Relaxed surfaces of CBi2Ca6 (P4/mmm)

Miller indices refer to the conventional cell with roughly a = 5.0 Å, c = 10.2 Å. A slab's termination, or an adsorbate's site, needn't be the most stable one. Unless it was free, the lattice is the bulk crystal's, which may come from another functional.

A (100) slab (6 Bi, 3 C and 18 Ca atoms), relaxed in r2SCAN with the first 9 atoms held:
27
Lattice="5.042 0 0 0 10.2062 0 0 0 27.625" pbc="T T F"
C 0 0 12.552
Ca 2.521 0 12.552
Ca 0 2.389 12.552
Ca 2.521 5.103 12.552
Ca 0 7.817 12.552
Ca 0 0 15.073
Bi 2.521 2.714 15.073
Ca 0 5.103 15.073
Bi 2.521 7.492 15.073
Ca 2.521 5.103 7.266
Ca 2.521 0 7.548
Ca 0 2.343 7.502
Ca 0 7.863 7.502
C 0 0 7.611
Bi 2.521 2.707 9.894
Bi 2.521 7.499 9.894
Ca 0 5.103 9.967
Ca 0 0 10.052
C 0 0 17.634
Ca 2.521 0 17.689
Ca 0 2.405 17.671
Ca 2.521 5.103 17.733
Ca 0 7.801 17.671
Bi 2.521 2.703 19.915
Bi 2.521 7.503 19.915
Ca 0 0 20.086
Ca 0 5.103 20.421

A (100) slab (6 Bi, 3 C and 18 Ca atoms), relaxed in r2SCAN with the first 9 atoms held:
27
Lattice="5.042 0 0 0 10.2062 0 0 0 27.625" pbc="T T F"
C 0 0 12.552
Ca 2.521 0 12.552
Ca 0 2.389 12.552
Ca 2.521 5.103 12.552
Ca 0 7.817 12.552
Ca 0 0 15.073
Bi 2.521 2.714 15.073
Ca 0 5.103 15.073
Bi 2.521 7.492 15.073
Ca 2.521 5.103 7.351
Ca 2.521 0 7.536
Ca 0 2.339 7.465
Ca 0 7.867 7.465
C 0 0 7.606
Bi 2.521 2.712 9.904
Bi 2.521 7.494 9.904
Ca 0 0 10.045
Ca 0 5.103 9.986
C 0 0 17.637
Ca 2.521 0 17.686
Ca 0 2.406 17.673
Ca 2.521 5.103 17.732
Ca 0 7.8 17.673
Bi 2.521 2.704 19.917
Bi 2.521 7.502 19.917
Ca 0 0 20.086
Ca 0 5.103 20.429

A (101) slab (12 Bi, 6 C and 36 Ca atoms), relaxed in r2SCAN:
54
Lattice="10.084 0 0 0 11.3837 0 0 0 28.5814" pbc="T T F"
Ca 2.535 4.456 7.656
Ca 0.017 10.807 7.842
Bi 2.346 1.464 8.772
Bi 7.675 1.191 8.919
Ca 10.001 7.037 8.92
Ca 5.1 7.044 9.004
Ca 5.491 3.436 9.41
Ca 9.824 3.376 9.532
C 10.078 9.277 9.671
C 5.026 9.095 9.974
Ca 2.542 9.185 9.973
Ca 7.514 9.429 9.98
Ca 4.915 0.07 10.13
Bi 2.437 5.722 10.734
Bi 7.599 5.691 10.764
Ca 0.077 0.015 11.033
Ca 2.571 2.519 11.853
Ca 7.535 2.246 12.05
Ca 10.021 8.185 12.182
Ca 5.095 8.466 12.287
Ca 10.024 4.846 12.972
Ca 5.098 4.908 13.012
Bi 2.447 10.472 13.291
Bi 7.682 10.446 13.39
Ca 5.034 1.098 14.148
Ca 2.518 6.88 14.182
C 5.036 6.945 14.316
C 10.078 6.889 14.265
Ca 10.076 1.353 14.433
Ca 7.56 6.954 14.399
Bi 2.64 3.389 15.191
Bi 7.489 3.363 15.291
Ca 0.056 8.927 15.569
Ca 4.982 8.989 15.609
Ca 0.053 5.368 16.294
Ca 4.979 5.65 16.399
Ca 2.493 0.205 16.531
Ca 7.613 11.315 16.729
Ca 5.119 2.436 17.549
Bi 2.557 8.144 17.817
Bi 7.479 8.112 17.847
Ca 9.957 2.381 18.451
Ca 2.472 4.406 18.601
Ca 7.584 4.65 18.608
C 10.068 4.739 18.608
C 5.036 4.558 18.91
Ca 4.782 10.459 19.049
Ca 0.449 10.399 19.171
Ca 0.058 6.791 19.578
Bi 2.633 1.26 19.662
Ca 4.959 6.798 19.662
Bi 7.388 0.987 19.81
Ca 5.059 3.028 20.739
Ca 7.577 9.379 20.926

A (001) slab (8 Bi, 4 C and 24 Ca atoms), relaxed in r2SCAN with the first 24 atoms held:
36
Lattice="5.042 0 0 0 10.084 0 0 0 35.4324" pbc="T T F"
C 0 0 12.613
Ca 2.521 0 12.613
Ca 0 2.521 12.613
C 0 5.042 12.613
Ca 2.521 5.042 12.613
Ca 0 7.563 12.613
Ca 0 0 15.003
Ca 0 5.042 15.003
Bi 2.521 2.521 15.327
Bi 2.521 7.563 15.327
Ca 2.521 0 17.716
Ca 0 2.521 17.716
Ca 2.521 5.042 17.716
Ca 0 7.563 17.716
Bi 2.521 2.521 20.105
Bi 2.521 7.563 20.105
Ca 0 0 20.43
Ca 0 5.042 20.43
C 0 0 22.819
Ca 2.521 0 22.819
Ca 0 2.521 22.819
C 0 5.042 22.819
Ca 2.521 5.042 22.819
Ca 0 7.563 22.819
Ca 2.521 0.605 7.711
Ca 0 7.795 7.735
Bi 2.521 7.643 9.769
Bi 2.521 2.544 10.183
Ca 0 4.849 10.219
Ca 0 0.204 10.267
Ca 0 5.246 25.165
Bi 2.521 7.586 25.249
Ca 0 9.891 25.214
Bi 2.521 2.601 25.663
Ca 0 2.753 27.697
Ca 2.521 5.647 27.721

A (110) slab (6 Bi, 3 C and 18 Ca atoms), relaxed in r2SCAN:
27
Lattice="7.1304 0 0 0 10.2062 0 0 0 25.7157" pbc="T T F"
Ca 6.178 5.103 7.762
Ca 5.757 0 8.011
Ca 3.339 2.317 9.075
Ca 3.339 7.889 9.075
C 3.771 0 9.239
Bi 7.039 2.647 9.453
Bi 7.039 7.559 9.453
Ca 1.627 0 10.978
Ca 1.63 5.103 10.96
Ca 5.201 5.103 11.115
Ca 5.164 0 11.216
C 7.09 0 12.858
Ca 7.1 2.397 12.858
Bi 3.444 2.736 12.858
Bi 3.444 7.47 12.858
Ca 7.1 7.809 12.858
Ca 5.164 0 14.499
Ca 5.201 5.103 14.601
Ca 1.627 0 14.737
Ca 1.63 5.103 14.755
Bi 7.039 2.647 16.263
Bi 7.039 7.559 16.263
C 3.771 0 16.477
Ca 3.339 2.317 16.64
Ca 3.339 7.889 16.64
Ca 5.757 0 17.705
Ca 6.178 5.103 17.954

A (201) slab (10 Bi, 5 C and 30 Ca atoms), relaxed in r2SCAN with the first 20 atoms held:
45
Lattice="5.042 0 0 0 21.0259 0 0 0 28.4809" pbc="T T F"
Ca 0 1.111 11.754
Bi 2.521 11.939 11.832
Ca 2.521 3.745 12.405
Ca 0 14.258 12.405
Bi 2.521 16.577 12.978
Ca 0 6.38 13.056
C 0 8.699 13.629
Ca 2.521 8.699 13.629
Ca 0 19.212 13.629
Ca 0 11.019 14.202
Bi 2.521 0.821 14.279
Ca 0 3.141 14.852
Ca 2.521 13.654 14.852
Bi 2.521 5.46 15.425
Ca 0 16.288 15.503
Ca 0 8.095 16.076
C 0 18.608 16.076
Ca 2.521 18.608 16.076
Ca 0 20.927 16.649
Bi 2.521 10.73 16.727
Ca 2.521 4.383 7.439
Ca 0 7.471 8.228
C 0 9.787 8.828
Ca 2.521 9.779 8.835
Ca 0 12.099 9.253
Bi 2.521 2.169 9.648
Ca 0 4.239 9.958
Ca 2.521 14.819 10.001
Bi 2.521 6.727 10.514
Ca 0 17.545 10.732
Ca 2.521 20.105 10.939
Ca 0 9.237 11.205
C 0 19.77 11.283
Ca 2.521 2.401 17.352
Ca 0 13.362 17.499
Bi 2.521 15.477 17.632
Ca 0 5.01 17.829
Ca 2.521 7.231 18.423
Ca 0 18.066 18.439
C 0 7.415 18.66
Ca 0 9.737 18.944
Bi 2.521 20.614 18.98
Ca 0 1.673 19.92
Bi 2.521 4.25 20.116
Ca 0 6.265 20.781

A (111) slab (8 Bi, 4 C and 24 Ca atoms), relaxed in r2SCAN with the first 14 atoms held:
36
Lattice="7.1304 0 0 3.5652 10.811 0 0 0 28.4831" pbc="T T F"
Ca 3.565 6.204 11.771
Ca 1.783 3.054 12.559
Ca 5.348 3.054 12.559
C 3.565 8.46 12.559
Ca 3.565 10.715 13.347
Bi 3.565 0.211 13.454
Ca 5.348 7.872 14.242
Ca 8.913 7.872 14.242
Bi 3.565 4.721 15.029
Ca 7.13 5.028 15.136
Ca 1.783 1.878 15.924
Ca 5.348 1.878 15.924
C 7.13 7.284 15.924
Ca 7.13 9.54 16.712
Ca 4.841 10.06 8.083
Ca 7.334 7.585 8.188
Bi 3.622 7.021 8.464
Ca 1.801 4.36 9.14
Ca 5.444 4.425 9.164
C 6.866 9.625 9.201
Ca 3.671 1.014 9.932
Bi 7.14 1.535 10.113
Ca 9.109 9.075 10.704
Ca 5.569 8.838 11.065
Bi 7.172 5.893 11.7
Bi 3.608 9.85 16.783
Ca 9.134 6.906 17.418
Ca 5.544 6.668 17.779
Bi 7.139 3.396 18.371
Ca 3.672 3.918 18.551
Ca 5.445 0.507 19.318
Ca 1.801 0.573 19.342
C 3.301 6.119 19.282
Bi 7.187 8.723 20.019
Ca 3.769 8.159 20.295
Ca 8.406 5.683 20.399
